Relaxed surfaces of BrNMg2 (R-3m)

Miller indices refer to the conventional cell with roughly a = 3.4 Å, c = 18.3 Å. A slab's termination, or an adsorbate's site, needn't be the most stable one. Unless it was free, the lattice is the bulk crystal's, which may come from another functional.

A (0001) slab (6 Br, 12 Mg and 6 N atoms), relaxed in r2SCAN:
24
Lattice="3.367 0 0 0 5.8318 0 0 0 32.9515" pbc="T T F"
Br 0 0.224 7.307
Mg 1.683 5.007 9.187
Mg 0 1.888 9.33
N 0 3.902 10.166
N 1.683 1.014 10.342
Mg 1.683 2.979 11.196
Mg 0 0.009 11.289
Br 1.683 4.845 13.298
Br 0 1.944 13.429
Mg 1.683 0.982 15.481
Mg 0 3.878 15.484
N 0 0 16.476
N 1.683 2.916 16.476
Mg 0 1.954 17.467
Mg 1.683 4.849 17.471
Br 0 3.887 19.522
Br 1.683 0.987 19.654
Mg 0 5.822 21.663
Mg 1.683 2.853 21.755
N 1.683 4.817 22.609
N 0 1.93 22.786
Mg 0 3.943 23.622
Mg 1.683 0.825 23.764
Br 0 5.608 25.645

A (0001) slab (3 Br, 6 Mg and 3 N atoms), relaxed in r2SCAN with the first 4 atoms held:
12
Lattice="3.367 0 0 -1.6835 2.9159 0 0 0 30.8393" pbc="T T F"
Mg 0 1.944 13.371
N 1.683 0.972 14.364
Mg 0 0 15.357
Br 0 1.944 17.469
Mg 0 0 7.11
N 0 1.944 8.047
Mg 1.683 0.972 9.112
Br 0 0 11.117
Mg 1.683 0.972 19.704
N 0 0 20.608
Mg 0 1.944 21.796
Br 1.683 0.972 23.651
